Relaxed surfaces of IrCu9Ga2Pd4 (Cmmm)

Miller indices refer to the conventional cell with roughly a = 10.5 Å, b = 10.7 Å, c = 3.7 Å. A slab's termination, or an adsorbate's site, needn't be the most stable one. Unless it was free, the lattice is the bulk crystal's, which may come from another functional.

A (041) slab (36 Cu, 8 Ga, 4 Ir and 16 Pd atoms), relaxed in RPBE:
64
Lattice="10.7073 0 0 -5.3537 9.3255 0 0 0 20.9948" pbc="T T F"
Ga -2.762 6.269 7.114
Ga 2.762 6.269 7.114
Cu 2.616 1.634 7.211
Cu 5.354 1.602 7.227
Cu 8.091 1.634 7.211
Cu 4.073 3.911 7.243
Cu 6.634 3.911 7.243
Pd -1.412 4.013 7.215
Pd 1.412 4.013 7.215
Cu 0 6.29 7.243
Cu -4.085 8.54 7.242
Cu 4.085 8.54 7.242
Pd -1.43 8.645 7.175
Pd 1.43 8.645 7.175
Cu 0 1.621 7.279
Ir 5.354 6.185 7.35
Ir 0 0.019 9.378
Ga 2.641 0.001 9.394
Cu 5.354 0.002 9.38
Ga 8.066 0.001 9.394
Pd 3.946 2.341 9.374
Pd 6.762 2.341 9.374
Cu -1.283 2.366 9.383
Cu 1.283 2.366 9.383
Cu 0 4.634 9.403
Cu -2.671 4.674 9.403
Cu 2.671 4.674 9.403
Cu 5.354 4.655 9.435
Pd -1.428 6.995 9.389
Pd 1.428 6.995 9.389
Cu 4.075 6.976 9.472
Cu 6.632 6.976 9.472
Cu -1.278 5.44 11.522
Cu 1.278 5.44 11.522
Cu 1.283 0.725 11.612
Pd 3.946 0.75 11.621
Pd 6.762 0.75 11.621
Cu 9.425 0.725 11.612
Ir 0 3.071 11.617
Ga 2.641 3.09 11.601
Cu 5.354 3.089 11.615
Ga 8.066 3.09 11.601
Pd 3.926 5.421 11.606
Pd 6.781 5.421 11.606
Cu -2.682 7.742 11.592
Cu 2.682 7.742 11.592
Cu 0 7.761 11.56
Cu 5.354 7.782 11.591
Ir 0 6.231 13.645
Cu 0 1.47 13.715
Cu 2.616 1.456 13.784
Cu 5.354 1.489 13.768
Cu 8.091 1.456 13.784
Pd 3.924 3.771 13.82
Pd 6.784 3.771 13.82
Cu -1.268 3.876 13.753
Cu 1.268 3.876 13.753
Cu 5.354 6.126 13.752
Pd -3.942 8.403 13.78
Pd 3.942 8.403 13.78
Cu -1.28 8.505 13.752
Cu 1.28 8.505 13.752
Ga -2.591 6.147 13.88
Ga 2.591 6.147 13.88

A (041) slab with C added as an adsorbate (1 C, 36 Cu, 8 Ga, 4 Ir and 16 Pd atoms), relaxed in RPBE with the first 32 atoms held:
65
Lattice="10.7073 0 0 -5.3537 9.3255 0 0 0 20.9948" pbc="T T F"
Ga -2.762 6.269 5.864
Ga 2.762 6.269 5.864
Pd -1.43 8.645 5.925
Pd 1.43 8.645 5.925
Cu 0 1.621 6.029
Cu 2.616 1.634 5.961
Cu 5.354 1.602 5.977
Cu 8.091 1.634 5.961
Cu 4.073 3.911 5.993
Cu 6.634 3.911 5.993
Pd -1.412 4.013 5.965
Pd 1.412 4.013 5.965
Cu 0 6.29 5.993
Cu -4.085 8.54 5.992
Cu 4.085 8.54 5.992
Ir 5.354 6.185 6.1
Ir 0 0.019 8.128
Ga 2.641 0.001 8.144
Cu 5.354 0.002 8.13
Ga 8.066 0.001 8.144
Pd 3.946 2.341 8.124
Pd 6.762 2.341 8.124
Cu -1.283 2.366 8.133
Cu 1.283 2.366 8.133
Pd -1.428 6.995 8.139
Pd 1.428 6.995 8.139
Cu 0 4.634 8.153
Cu -2.671 4.674 8.153
Cu 2.671 4.674 8.153
Cu 5.354 4.655 8.185
Cu 4.075 6.976 8.222
Cu 6.632 6.976 8.222
Ga 2.643 3.087 10.348
Ga 8.064 3.086 10.348
Cu -1.279 5.442 10.283
Cu 1.278 5.443 10.285
Pd 3.937 5.411 10.329
Pd 6.77 5.411 10.329
Cu 0 7.732 10.323
Cu 5.354 7.785 10.329
Cu 1.278 0.729 10.359
Pd 3.948 0.728 10.377
Pd 6.76 0.728 10.377
Cu 9.429 0.729 10.359
Ir 0 3.097 10.379
Cu 5.354 3.075 10.353
Cu -2.66 7.727 10.364
Cu 2.66 7.727 10.364
Cu 0.001 1.469 12.479
Cu 2.597 1.474 12.534
Cu 5.353 1.526 12.516
Cu 8.113 1.474 12.534
Ir -0.004 6.145 12.54
Cu 5.355 6.125 12.493
Pd -3.95 8.411 12.523
Pd 3.951 8.411 12.522
Cu -1.281 3.815 12.561
Cu 1.281 3.818 12.56
Pd 3.929 3.764 12.564
Pd 6.779 3.764 12.564
Ga -2.702 6.097 12.565
Ga 2.703 6.098 12.566
Cu -1.325 8.609 12.609
Cu 1.327 8.611 12.61
C 0.004 7.58 13.605

A (041) slab with C added as an adsorbate (1 C, 36 Cu, 8 Ga, 4 Ir and 16 Pd atoms), relaxed in RPBE with the first 32 atoms held:
65
Lattice="10.7073 0 0 -5.3537 9.3255 0 0 0 20.9948" pbc="T T F"
Ga -2.762 6.269 5.864
Ga 2.762 6.269 5.864
Pd -1.43 8.645 5.925
Pd 1.43 8.645 5.925
Cu 0 1.621 6.029
Cu 2.616 1.634 5.961
Cu 5.354 1.602 5.977
Cu 8.091 1.634 5.961
Cu 4.073 3.911 5.993
Cu 6.634 3.911 5.993
Pd -1.412 4.013 5.965
Pd 1.412 4.013 5.965
Cu 0 6.29 5.993
Cu -4.085 8.54 5.992
Cu 4.085 8.54 5.992
Ir 5.354 6.185 6.1
Ir 0 0.019 8.128
Ga 2.641 0.001 8.144
Cu 5.354 0.002 8.13
Ga 8.066 0.001 8.144
Pd 3.946 2.341 8.124
Pd 6.762 2.341 8.124
Cu -1.283 2.366 8.133
Cu 1.283 2.366 8.133
Pd -1.428 6.995 8.139
Pd 1.428 6.995 8.139
Cu 0 4.634 8.153
Cu -2.671 4.674 8.153
Cu 2.671 4.674 8.153
Cu 5.354 4.655 8.185
Cu 4.075 6.976 8.222
Cu 6.632 6.976 8.222
Cu -1.267 5.449 10.306
Cu 1.269 5.448 10.309
Pd 3.936 5.409 10.334
Pd 6.774 5.409 10.335
Cu -2.682 7.744 10.335
Cu 2.683 7.743 10.335
Cu 0.001 7.76 10.303
Cu 5.354 7.788 10.333
Cu 1.281 0.735 10.354
Pd 3.947 0.741 10.378
Pd 6.76 0.74 10.378
Cu 9.427 0.735 10.354
Ir 0 3.094 10.372
Ga 2.631 3.089 10.366
Cu 5.355 3.074 10.363
Ga 8.077 3.087 10.368
Cu 0 1.414 12.47
Cu 5.354 1.478 12.525
Cu 5.356 6.127 12.497
Ga -2.702 6.167 12.544
Ir 0 6.162 12.55
Ga 2.707 6.165 12.544
Pd -3.948 8.421 12.524
Pd 3.948 8.42 12.524
Cu -1.278 8.48 12.503
Cu 1.278 8.479 12.504
Cu 2.628 1.446 12.552
Cu 8.079 1.445 12.553
Pd 3.916 3.768 12.567
Pd 6.794 3.768 12.569
Cu -1.271 3.714 12.674
Cu 1.272 3.714 12.675
C 0 4.821 13.735

A (041) slab with C added as an adsorbate (1 C, 36 Cu, 8 Ga, 4 Ir and 16 Pd atoms), relaxed in RPBE with the first 32 atoms held:
65
Lattice="10.7073 0 0 -5.3537 9.3255 0 0 0 20.9948" pbc="T T F"
Ga -2.762 6.269 5.864
Ga 2.762 6.269 5.864
Pd -1.43 8.645 5.925
Pd 1.43 8.645 5.925
Cu 0 1.621 6.029
Cu 2.616 1.634 5.961
Cu 5.354 1.602 5.977
Cu 8.091 1.634 5.961
Cu 4.073 3.911 5.993
Cu 6.634 3.911 5.993
Pd -1.412 4.013 5.965
Pd 1.412 4.013 5.965
Cu 0 6.29 5.993
Cu -4.085 8.54 5.992
Cu 4.085 8.54 5.992
Ir 5.354 6.185 6.1
Ir 0 0.019 8.128
Ga 2.641 0.001 8.144
Cu 5.354 0.002 8.13
Ga 8.066 0.001 8.144
Pd 3.946 2.341 8.124
Pd 6.762 2.341 8.124
Cu -1.283 2.366 8.133
Cu 1.283 2.366 8.133
Pd -1.428 6.995 8.139
Pd 1.428 6.995 8.139
Cu 0 4.634 8.153
Cu -2.671 4.674 8.153
Cu 2.671 4.674 8.153
Cu 5.354 4.655 8.185
Cu 4.075 6.976 8.222
Cu 6.632 6.976 8.222
Ga 2.655 3.077 10.341
Ga 8.052 3.077 10.341
Cu -1.262 5.444 10.304
Cu 1.262 5.444 10.304
Pd 3.926 5.411 10.344
Pd 6.782 5.411 10.344
Cu -2.677 7.732 10.343
Cu 0 7.715 10.339
Cu 2.677 7.732 10.343
Cu 5.354 7.782 10.334
Cu 1.279 0.731 10.355
Pd 3.948 0.73 10.367
Pd 6.759 0.73 10.367
Cu 9.428 0.731 10.355
Ir 0 3.103 10.368
Cu 5.354 3.075 10.36
Cu 0 1.483 12.46
Cu 2.619 1.456 12.527
Cu 5.354 1.474 12.511
Cu 8.088 1.456 12.527
Cu -1.285 3.851 12.497
Cu 1.285 3.851 12.497
Cu 5.354 6.128 12.501
Pd -3.952 8.423 12.519
Pd 3.952 8.423 12.519
Cu -1.285 8.478 12.476
Cu 1.285 8.478 12.476
Pd 3.932 3.764 12.567
Pd 6.776 3.764 12.567
Ga -2.677 6.154 12.579
Ga 2.677 6.154 12.579
Ir 0 6.188 12.923
C 0 6.093 14.631
